Relaxed surfaces of BaTcO3 (Pm-3m)

Miller indices refer to the conventional cell with roughly a = 4.0 Å. A slab's termination, or an adsorbate's site, needn't be the most stable one. Unless it was free, the lattice is the bulk crystal's, which may come from another functional.

A (100) slab (6 Ba, 18 O and 6 Tc atoms), relaxed in r2SCAN with the first 10 atoms held:
30
Lattice="5.7114 0 0 0 5.7114 0 0 0 25.8964" pbc="T T F"
Tc 2.856 0 11.939
O 1.428 1.428 11.939
O 4.284 1.428 11.939
Tc 0 2.856 11.939
O 1.428 4.284 11.939
O 4.284 4.284 11.939
Ba 0 0 13.958
O 2.856 0 13.958
O 0 2.856 13.958
Ba 2.856 2.856 13.958
O 1.428 1.428 7.925
O 4.284 1.428 7.925
O 1.428 4.284 7.925
O 4.284 4.284 7.925
Tc 2.856 0 7.999
Tc 0 2.856 7.999
Ba 0 0 9.817
Ba 2.856 2.856 9.817
O 2.856 0 9.91
O 0 2.856 9.91
Tc 2.856 0 16.032
O 1.428 1.428 16.041
O 4.284 1.428 16.041
Tc 0 2.856 16.032
O 1.428 4.284 16.041
O 4.284 4.284 16.041
Ba 0 0 17.912
Ba 2.856 2.856 17.912
O 2.856 0 18.016
O 0 2.856 18.016

A (310) slab (16 Ba, 48 O and 16 Tc atoms), relaxed in r2SCAN:
80
Lattice="8.0771 0 0 0 12.771 0 0 0 26.0168" pbc="T T F"
O 2.127 4.396 6.632
Tc 2.011 5.342 8.028
Ba 7.973 11.676 8.073
O 1.981 7.093 8.483
O 1.796 0.723 8.595
O 6.134 0.73 8.619
O 6.008 7.303 8.552
Ba 4.025 2.327 9.055
O 8.046 9.11 9.107
Ba 7.957 2.539 9.219
Tc 5.982 8.93 9.309
Tc 2.003 8.999 9.33
O 3.969 8.955 9.314
O 2.001 4.443 9.644
O 1.95 10.877 9.727
O 5.978 4.378 9.839
O 6.045 10.926 9.836
Tc 1.989 0.036 10.399
Tc 5.979 0.011 10.416
O 3.984 0.084 10.449
Ba 4.149 6.342 10.384
Ba 7.87 6.379 10.384
O 8.022 12.763 10.49
O 1.962 1.942 11.046
O 6.004 1.92 11.127
O 1.841 8.264 11.066
O 6.091 8.433 11.185
O 8.034 3.847 11.646
Tc 1.972 3.825 11.705
O 3.974 3.819 11.691
Tc 5.994 3.814 11.693
Ba 3.988 10.322 11.75
Ba 8.033 10.298 11.792
O 1.967 5.759 12.236
O 6.006 5.8 12.336
O 2 12.114 12.348
O 5.974 12.091 12.458
O 3.981 7.69 12.932
Ba 3.984 1.287 13.014
Ba 8.023 1.268 13.002
Tc 1.965 7.632 12.968
Tc 6.003 7.695 13.048
O 8.019 7.636 13.084
O 1.936 3.235 13.559
O 6.039 3.212 13.668
O 1.967 9.526 13.68
O 6.006 9.567 13.781
Ba 3.994 5.028 14.224
Ba 8.026 5.004 14.266
Tc 1.956 11.513 14.323
Tc 6.011 11.501 14.312
O 8.013 11.507 14.326
O 3.995 11.48 14.371
O 2.053 6.893 14.831
O 1.965 0.635 14.89
O 6.001 0.614 14.971
O 5.879 7.063 14.95
O 3.984 2.564 15.526
Tc 1.94 2.545 15.6
Tc 6.028 2.52 15.618
O 8.023 2.472 15.567
Ba 3.831 8.948 15.632
Ba 0.111 8.985 15.633
O 2.006 4.4 16.18
O 1.94 10.948 16.177
O 5.988 4.45 16.289
O 6.04 10.883 16.373
Tc 6.042 6.327 16.687
Tc 1.944 6.396 16.707
O 8.007 6.372 16.702
Ba 3.918 0.017 16.798
O 4.007 6.217 16.909
Ba 8.064 0.229 16.961
O 2.096 1.825 17.397
O 5.835 1.832 17.421
O 1.969 8.023 17.465
O 6.02 8.233 17.534
Ba 3.935 3.65 17.943
Tc 6.047 9.985 17.989
O 6.156 10.93 19.385

A (110) slab (8 Ba, 24 O and 8 Tc atoms), relaxed in r2SCAN:
40
Lattice="5.7114 0 0 0 8.0771 0 0 0 27.2227" pbc="T T F"
O 4.176 2.019 8.134
O 1.535 6.058 8.134
Ba 2.856 0 9.239
Ba 2.856 4.038 9.239
O 0 0 9.296
O 0 4.038 9.296
Tc 5.531 2.019 9.368
Tc 0.18 6.058 9.368
O 1.574 2.019 10.639
O 4.138 6.058 10.639
O 4.44 2.019 10.929
O 1.272 6.058 10.928
Ba 0 0 12.208
O 2.856 0 12.153
Tc 2.831 2.019 12.172
Ba 0 4.039 12.208
O 2.856 4.039 12.153
Tc 2.881 6.058 12.172
O 1.366 2.019 13.515
O 4.346 6.058 13.515
O 4.222 2.019 13.708
O 1.49 6.058 13.708
Ba 2.856 0 15.015
Ba 2.856 4.039 15.015
O 0 0 15.07
Tc 5.686 2.019 15.051
O 0 4.039 15.07
Tc 0.025 6.058 15.051
O 1.584 2.019 16.294
O 4.127 6.058 16.294
O 4.429 2.019 16.584
O 1.282 6.058 16.584
O 2.856 0 17.927
Tc 2.675 2.019 17.855
O 2.856 4.039 17.927
Tc 3.036 6.058 17.854
Ba 0 0 17.984
Ba 0 4.039 17.984
O 1.32 2.019 19.089
O 4.391 6.058 19.088

A (100) slab (12 Ba, 36 O and 12 Tc atoms), relaxed in r2SCAN:
60
Lattice="5.7114 0 0 0 11.4227 0 0 0 27.9156" pbc="T T F"
O 0 8.766 7.92
O 2.856 11.243 7.925
Ba 2.856 8.625 8.013
Ba 0 11.369 8.015
Tc 2.856 0.065 9.823
O 1.371 1.447 9.822
O 4.34 1.447 9.822
O 1.486 7.124 9.808
O 4.226 7.124 9.808
Tc 0 8.508 9.828
O 1.43 10 9.936
O 4.281 10 9.936
O 1.425 4.283 9.983
O 4.287 4.283 9.983
Tc 2.856 5.659 10.039
Tc 0 2.916 10.052
Ba 2.856 2.818 11.901
Ba 0 5.776 11.908
O 2.856 5.78 11.931
O 0 8.496 11.942
Ba 2.856 8.605 11.923
Ba 0 11.359 11.916
O 2.856 0.077 11.959
O 0 2.768 11.953
Tc 2.856 0.009 13.917
O 1.424 4.277 13.91
O 4.287 4.277 13.91
O 1.432 10.001 13.923
O 4.279 10.001 13.923
O 1.424 1.434 14.006
O 4.287 1.434 14.006
Tc 0 2.856 13.958
Tc 2.856 5.702 13.999
O 1.432 7.133 13.992
O 4.279 7.133 13.992
Tc 0 8.567 13.958
O 0 2.943 15.963
Ba 2.856 2.893 16.014
O 2.856 5.634 15.956
Ba 0 5.775 16
Ba 2.856 8.529 15.993
O 0 8.638 15.973
Ba 0 11.358 16.008
O 2.856 11.354 15.985
Tc 2.856 0.052 17.877
O 1.425 1.428 17.932
O 4.287 1.428 17.932
Tc 0 2.796 17.864
O 1.43 7.134 17.98
O 4.281 7.134 17.98
O 1.371 4.265 18.094
O 4.34 4.265 18.094
Tc 2.856 5.646 18.093
Tc 0 8.626 18.088
O 1.486 10.01 18.107
O 4.226 10.01 18.107
Ba 0 5.765 19.901
Ba 2.856 8.509 19.902
O 2.856 5.891 19.991
O 0 8.368 19.995
